Relaxed structures from a DFT study of MgCp2 adsorbed on bare α-Al2O3(0001)

They can include metastable forms and reference structures, such as a clean host or a free molecule. Learned potentials proposed many of the starting structures, and made any amorphous part.

A slab (Al56C10H10MgO84), relaxed in r2SCAN+rVV10 with the first 35 atoms held:
161
Lattice="12.5758 0 0 -6.2879 10.891 0 0 0 28" pbc="T T F"
Al 0.001 0 5
Al 8.085 1.556 5
Al 3.594 3.112 5
Al -0.897 4.668 5
Al 7.187 6.224 5
Al 2.696 7.78 5
Al -1.796 9.335 5
O 11.002 0.59 5.137
O 1.299 1.069 5.137
O 3.871 1.453 5.137
O 6.511 2.146 5.137
O 9.383 2.625 5.137
O -0.621 3.009 5.137
O 2.019 3.702 5.137
O 4.892 4.181 5.137
O 7.464 4.565 5.137
O -2.472 5.258 5.137
O 0.401 5.737 5.137
O 2.972 6.121 5.137
O 5.612 6.814 5.137
O -4.091 7.293 5.137
O -1.519 7.677 5.137
O 1.121 8.369 5.137
O 3.994 8.848 5.137
O 6.565 9.233 5.137
O -3.37 9.925 5.137
O -0.498 10.404 5.137
O 2.074 10.789 5.137
Al 5.391 1.038 6.002
Al 0.899 2.594 6.002
Al 8.984 4.149 6.002
Al 4.492 5.705 6.002
Al 0.001 7.261 6.002
Al -4.49 8.817 6.002
Al 3.594 10.373 6.002
Al 2.687 0.52 6.281
Al 10.784 2.075 6.287
Al 6.293 3.635 6.283
Al 1.795 5.189 6.285
Al -2.697 6.739 6.283
Al 5.392 8.298 6.287
Al 0.904 9.85 6.282
O 4.288 0.058 7.281
O 6.795 0.566 7.29
O 9.603 0.933 7.282
O -0.207 1.615 7.283
O 2.317 2.114 7.293
O 5.096 2.489 7.284
O 7.857 3.155 7.299
O 10.377 3.671 7.275
O 0.617 4.047 7.279
O 3.376 4.74 7.277
O 5.891 5.226 7.276
O 8.689 5.588 7.271
O -1.114 6.294 7.278
O 1.401 6.798 7.281
O 4.202 7.16 7.283
O 6.966 7.841 7.28
O -3.093 8.333 7.272
O -0.289 8.737 7.297
O 2.481 9.401 7.282
O 4.996 9.895 7.283
O -4.775 10.266 7.277
Al 8.115 1.54 8.197
Al 3.589 3.147 8.185
Al -0.902 4.668 8.169
Al 7.187 6.218 8.174
Al 2.699 7.788 8.183
Al -1.823 9.316 8.17
Al -6.284 10.884 8.183
Al 5.392 1.042 8.488
Al 0.892 2.597 8.613
Al 8.977 4.146 8.59
Al 4.493 5.716 8.589
Al 0.007 7.271 8.59
Al -4.505 8.799 8.613
Al 3.614 10.373 8.595
O -0.632 3.225 9.442
O 8.301 7.167 9.437
O -3.178 9.823 9.437
O 8.393 0.108 9.479
O 11.192 0.477 9.489
O 1.131 0.951 9.46
O 3.921 1.62 9.517
O 6.605 1.991 9.547
O 9.184 2.525 9.491
O 2.22 3.564 9.479
O 4.699 4.094 9.472
O 7.462 4.758 9.479
O -2.306 5.149 9.473
O 0.218 5.651 9.459
O 2.978 6.333 9.482
O 5.783 6.702 9.474
O -1.502 7.918 9.467
O 1.298 8.274 9.489
O 3.822 8.76 9.492
O 6.586 9.461 9.486
O -0.69 10.419 9.578
Al 2.668 0.488 10.346
Al 10.838 2.071 10.491
Al 6.273 3.655 10.516
Al 1.784 5.176 10.473
Al -2.715 6.761 10.475
Al 5.426 8.31 10.491
Al 0.934 9.853 10.53
Al -0.89 4.665 10.737
Al 7.193 6.245 10.748
Al 0.052 0.002 10.797
Al 8.132 1.551 10.809
Al 3.561 3.115 10.801
Al 2.705 7.775 10.766
Al -1.829 9.318 10.785
Al 5.452 1.043 11.107
O 4.101 0.024 11.618
O 6.985 0.446 11.609
O 9.654 1.137 11.645
O -0.327 1.549 11.601
O 5.098 2.667 11.587
O 7.696 3.088 11.624
O -2 3.56 11.628
O 0.626 4.235 11.555
O 3.19 4.651 11.625
O 6.071 5.132 11.637
O 8.706 5.807 11.609
O -1.302 6.196 11.602
O 1.569 6.675 11.631
O 4.224 7.372 11.632
O 6.806 7.764 11.584
O -2.974 8.245 11.569
O -0.288 8.918 11.625
O 2.324 9.298 11.646
O 2.427 1.973 11.675
Al 8.998 4.153 11.738
O 5.209 9.792 11.658
O -4.693 10.433 11.7
Al 4.494 5.714 11.763
Al -0.009 7.261 11.788
Al 3.627 10.366 11.778
Al 0.866 2.657 12.189
Al -4.499 8.721 12.235
Mg 2.833 0.517 13.044
H 1.579 4.879 13.98
H 7.755 6.559 14.069
C 0.822 2.796 14.282
H -0.259 2.916 14.317
C 1.77 3.871 14.317
C -4.173 7.388 14.315
C -4.578 8.757 14.348
H -2.198 6.428 14.494
C -2.8 7.325 14.549
H 6.977 9.093 14.509
C 2.993 3.366 14.721
C -3.391 9.522 14.677
C 1.503 1.624 14.764
H 3.926 3.908 14.773
C -2.324 8.621 14.79
H 1.013 0.696 15.032
C 2.838 1.992 15.018
H -1.301 8.892 15.014
H -3.414 10.478 15.179
H 3.613 1.373 15.456

A slab (Al56C10H10MgO84), relaxed in r2SCAN+rVV10 with the first 35 atoms held:
161
Lattice="12.5758 0 0 -6.2879 10.891 0 0 0 28" pbc="T T F"
Al 0.001 0 5
Al 8.085 1.556 5
Al 3.594 3.112 5
Al -0.897 4.668 5
Al 7.187 6.224 5
Al 2.696 7.78 5
Al -1.796 9.335 5
O 11.002 0.59 5.137
O 1.299 1.069 5.137
O 3.871 1.453 5.137
O 6.511 2.146 5.137
O 9.383 2.625 5.137
O -0.621 3.009 5.137
O 2.019 3.702 5.137
O 4.892 4.181 5.137
O 7.464 4.565 5.137
O -2.472 5.258 5.137
O 0.401 5.737 5.137
O 2.972 6.121 5.137
O 5.612 6.814 5.137
O -4.091 7.293 5.137
O -1.519 7.677 5.137
O 1.121 8.369 5.137
O 3.994 8.848 5.137
O 6.565 9.233 5.137
O -3.37 9.925 5.137
O -0.498 10.404 5.137
O 2.074 10.789 5.137
Al 5.391 1.038 6.002
Al 0.899 2.594 6.002
Al 8.984 4.149 6.002
Al 4.492 5.705 6.002
Al 0.001 7.261 6.002
Al -4.49 8.817 6.002
Al 3.594 10.373 6.002
Al 2.695 0.518 6.287
Al 10.782 2.069 6.283
Al 6.283 3.628 6.282
Al 1.8 5.187 6.284
Al -2.688 6.75 6.281
Al 5.389 8.303 6.282
Al 0.897 9.851 6.288
O 4.275 0.062 7.284
O 6.787 0.555 7.281
O 9.584 0.956 7.299
O -0.217 1.621 7.277
O 2.304 2.117 7.281
O 5.105 2.488 7.282
O 7.872 3.17 7.291
O 10.387 3.68 7.284
O 0.621 4.043 7.276
O 3.392 4.724 7.281
O 5.916 5.218 7.295
O 8.687 5.594 7.281
O -1.124 6.273 7.293
O 1.401 6.778 7.28
O 4.212 7.155 7.277
O 6.968 7.849 7.272
O -3.093 8.339 7.277
O -0.293 8.707 7.283
O 2.484 9.406 7.275
O 4.987 9.909 7.271
O -4.776 10.273 7.28
Al 12.572 0.004 8.174
Al 8.056 1.54 8.198
Al 3.598 3.104 8.182
Al -0.865 4.655 8.185
Al 7.184 6.258 8.166
Al 2.698 7.784 8.169
Al -1.803 9.337 8.184
Al 8.988 4.145 8.49
Al 5.381 1.021 8.596
Al 0.906 2.588 8.589
Al 4.497 5.694 8.585
Al 0.008 7.266 8.614
Al -4.498 8.838 8.613
Al 3.594 10.382 8.591
O 8.304 7.176 9.438
O 1.316 8.273 9.44
O 6.548 9.457 9.437
O 8.373 0.121 9.49
O 11.169 0.492 9.485
O 1.116 0.977 9.472
O 3.879 1.649 9.488
O 6.678 2.016 9.479
O 9.202 2.62 9.547
O -0.603 3.222 9.47
O 2.2 3.592 9.477
O 4.723 4.079 9.492
O -2.357 5.131 9.523
O 0.18 5.632 9.477
O 2.994 6.322 9.461
O 5.81 6.674 9.461
O -1.538 7.882 9.463
O 3.819 8.761 9.474
O -3.183 9.791 9.49
O -0.689 10.296 9.487
O 7.574 4.725 9.582
Al -2.701 6.781 10.357
Al 2.689 0.486 10.489
Al 10.809 2.079 10.517
Al 6.271 3.598 10.532
Al 1.792 5.203 10.472
Al 5.415 8.309 10.467
Al 0.87 9.809 10.491
Al 2.688 7.778 10.739
Al 8.059 1.519 10.81
Al 3.583 3.104 10.764
Al -0.88 4.696 10.802
Al 7.189 6.259 10.774
Al -1.813 9.293 10.799
Al -6.272 10.88 10.75
Al 8.958 4.1 11.113
O 1.557 6.678 11.549
O 6.826 7.79 11.545
O 6.938 0.41 11.646
O 9.608 1.127 11.624
O -0.387 1.517 11.634
O 2.476 1.993 11.631
O 5.094 2.674 11.646
O 7.675 3.066 11.611
O -2.036 3.589 11.589
O 0.636 4.248 11.623
O 3.194 4.636 11.626
O 6.072 5.131 11.63
O 8.746 5.779 11.631
O 4.223 7.368 11.603
O -0.285 8.846 11.599
O 2.292 9.294 11.626
O 5.179 9.782 11.631
O -4.762 10.459 11.583
O -1.302 6.25 11.675
O -2.98 8.185 11.717
O -2.206 10.823 11.653
Al 5.369 1.013 11.796
Al 0.906 2.589 11.776
Al 4.49 5.71 11.751
Al 3.598 10.36 11.753
Al 0.074 7.258 12.196
Al -4.56 8.874 12.202
Mg -2.762 6.626 13.075
H 6.557 9.029 13.814
H 1.709 5.59 14.004
H 7.14 6.46 14.053
C 7.542 8.687 14.161
C 0.721 5.893 14.315
C 0.22 7.237 14.28
H 0.837 8.131 14.335
C 7.662 7.276 14.541
H -0.272 3.97 14.733
C -0.309 5.049 14.687
C -1.143 7.185 14.741
C -1.452 5.832 14.972
H -1.747 8.046 15.007
C -4.389 9.431 15.214
H -4.314 10.509 15.247
H -2.38 5.445 15.37
C 8.35 7.224 15.739
C -3.888 8.55 16.143
H 8.574 6.331 16.305
H -3.317 8.804 17.026

A slab (Al56C10H10MgO84), relaxed in r2SCAN+rVV10 with the first 35 atoms held:
161
Lattice="12.5758 0 0 -6.2879 10.891 0 0 0 28" pbc="T T F"
Al 0.001 0 5
Al 8.085 1.556 5
Al 3.594 3.112 5
Al -0.897 4.668 5
Al 7.187 6.224 5
Al 2.696 7.78 5
Al -1.796 9.335 5
O 11.002 0.59 5.137
O 1.299 1.069 5.137
O 3.871 1.453 5.137
O 6.511 2.146 5.137
O 9.383 2.625 5.137
O -0.621 3.009 5.137
O 2.019 3.702 5.137
O 4.892 4.181 5.137
O 7.464 4.565 5.137
O -2.472 5.258 5.137
O 0.401 5.737 5.137
O 2.972 6.121 5.137
O 5.612 6.814 5.137
O -4.091 7.293 5.137
O -1.519 7.677 5.137
O 1.121 8.369 5.137
O 3.994 8.848 5.137
O 6.565 9.233 5.137
O -3.37 9.925 5.137
O -0.498 10.404 5.137
O 2.074 10.789 5.137
Al 5.391 1.038 6.002
Al 0.899 2.594 6.002
Al 8.984 4.149 6.002
Al 4.492 5.705 6.002
Al 0.001 7.261 6.002
Al -4.49 8.817 6.002
Al 3.594 10.373 6.002
Al 2.689 0.518 6.281
Al 10.785 2.075 6.285
Al 6.293 3.638 6.281
Al 1.794 5.19 6.284
Al -2.695 6.741 6.286
Al 5.39 8.297 6.288
Al 0.901 9.848 6.286
O 4.281 0.058 7.287
O 6.792 0.572 7.294
O 9.602 0.931 7.277
O -0.206 1.617 7.28
O 2.317 2.115 7.285
O 5.098 2.484 7.277
O 7.853 3.152 7.301
O 10.372 3.67 7.279
O 0.615 4.046 7.281
O 3.376 4.742 7.265
O 5.892 5.223 7.277
O 8.689 5.595 7.277
O -1.114 6.288 7.285
O 1.396 6.791 7.281
O 4.2 7.157 7.284
O 6.977 7.844 7.273
O -3.089 8.336 7.279
O -0.292 8.73 7.298
O 2.478 9.398 7.281
O 4.999 9.894 7.279
O -4.772 10.268 7.276
Al 3.589 3.148 8.127
Al 0.011 -0.001 8.177
Al 8.121 1.534 8.187
Al -0.902 4.665 8.18
Al 7.182 6.227 8.172
Al 2.692 7.776 8.184
Al -1.818 9.319 8.197
Al 5.378 1.036 8.5
Al 0.892 2.592 8.62
Al 8.976 4.15 8.587
Al 4.495 5.723 8.621
Al 0.004 7.259 8.596
Al -4.495 8.813 8.59
Al 3.608 10.36 8.587
O -0.636 3.229 9.443
O 4.697 4.066 9.446
O 5.811 6.721 9.441
O 8.382 0.11 9.471
O 11.182 0.477 9.464
O 1.144 0.968 9.469
O 3.92 1.632 9.532
O 9.164 2.525 9.491
O 2.22 3.599 9.458
O 7.468 4.761 9.471
O -2.308 5.144 9.48
O 0.22 5.644 9.488
O 2.967 6.309 9.483
O 8.306 7.198 9.479
O -1.504 7.9 9.486
O 1.296 8.253 9.492
O 3.81 8.747 9.473
O 6.581 9.44 9.482
O -3.196 9.803 9.48
O -0.68 10.386 9.54
O 6.562 1.996 9.593
Al 2.676 0.522 10.526
Al 10.811 2.075 10.476
Al 6.265 3.683 10.505
Al 1.801 5.168 10.518
Al -2.697 6.733 10.483
Al 5.386 8.281 10.48
Al 0.935 9.838 10.52
Al 3.568 3.153 10.65
Al 7.162 6.225 10.748
Al 0.008 0.021 10.751
Al 8.106 1.549 10.81
Al -0.87 4.641 10.761
Al 2.72 7.742 10.766
Al -1.808 9.332 10.805
Al 5.424 1.024 11.132
O 4.104 0.004 11.595
O 6.971 0.434 11.608
O 9.632 1.131 11.637
O -0.367 1.556 11.555
O 7.67 3.092 11.638
O -2.019 3.555 11.624
O 0.648 4.199 11.594
O 6.014 5.134 11.555
O 8.69 5.809 11.62
O -1.293 6.175 11.623
O 4.231 7.335 11.591
O 6.784 7.744 11.635
O -2.924 8.219 11.644
O -0.269 8.895 11.622
O 2.322 9.278 11.633
O 5.186 9.787 11.624
O -4.768 10.482 11.632
O 2.486 2.091 11.701
O 5.045 2.66 11.666
Al 8.982 4.155 11.747
O 1.593 6.644 11.651
O 3.278 4.585 11.75
Al 0.012 7.238 11.768
Al -4.498 8.819 11.761
Al 3.609 10.36 11.781
Al 0.857 2.583 12.199
Al 4.529 5.759 12.211
Mg 3.746 2.992 13.192
H 5.818 6.462 13.824
H 6.293 3.856 13.925
H -0.171 0.486 14.037
C 5.068 5.74 14.175
C 0.654 1.109 14.347
C 0.675 2.542 14.282
H -0.21 3.174 14.296
C 5.524 4.382 14.479
C 1.895 0.669 14.768
C 1.96 2.962 14.774
H -4.07 10.532 14.848
H 2.227 3.981 15.03
C 2.698 1.797 15.053
C 4.221 6.124 15.275
H 3.736 7.085 15.373
H 3.684 1.755 15.494
C 4.943 4.006 15.677
H 5.114 3.073 16.196
C 4.13 5.075 16.16
H 3.532 5.046 17.06

The free adsorbate (C10H10Mg), relaxed in r2SCAN+rVV10:
21
C10H10Mg
Mg 0.001 0 -0.003
C 0.827 2.033 0.752
C -0.523 1.93 1.173
C -1.342 1.895 0.015
C -0.498 1.976 -1.121
C 0.843 2.062 -0.665
H 1.69 2.094 1.398
H -0.869 1.898 2.196
H -2.42 1.831 0.002
H -0.82 1.987 -2.152
H 1.72 2.148 -1.289
C -0.334 -1.999 -1.14
C -1.06 -2.064 0.076
C -0.13 -2.013 1.145
C 1.171 -1.915 0.59
C 1.045 -1.906 -0.823
H -0.755 -2.029 -2.134
H -2.132 -2.153 0.17
H -0.37 -2.053 2.197
H 2.096 -1.869 1.145
H 1.858 -1.853 -1.532
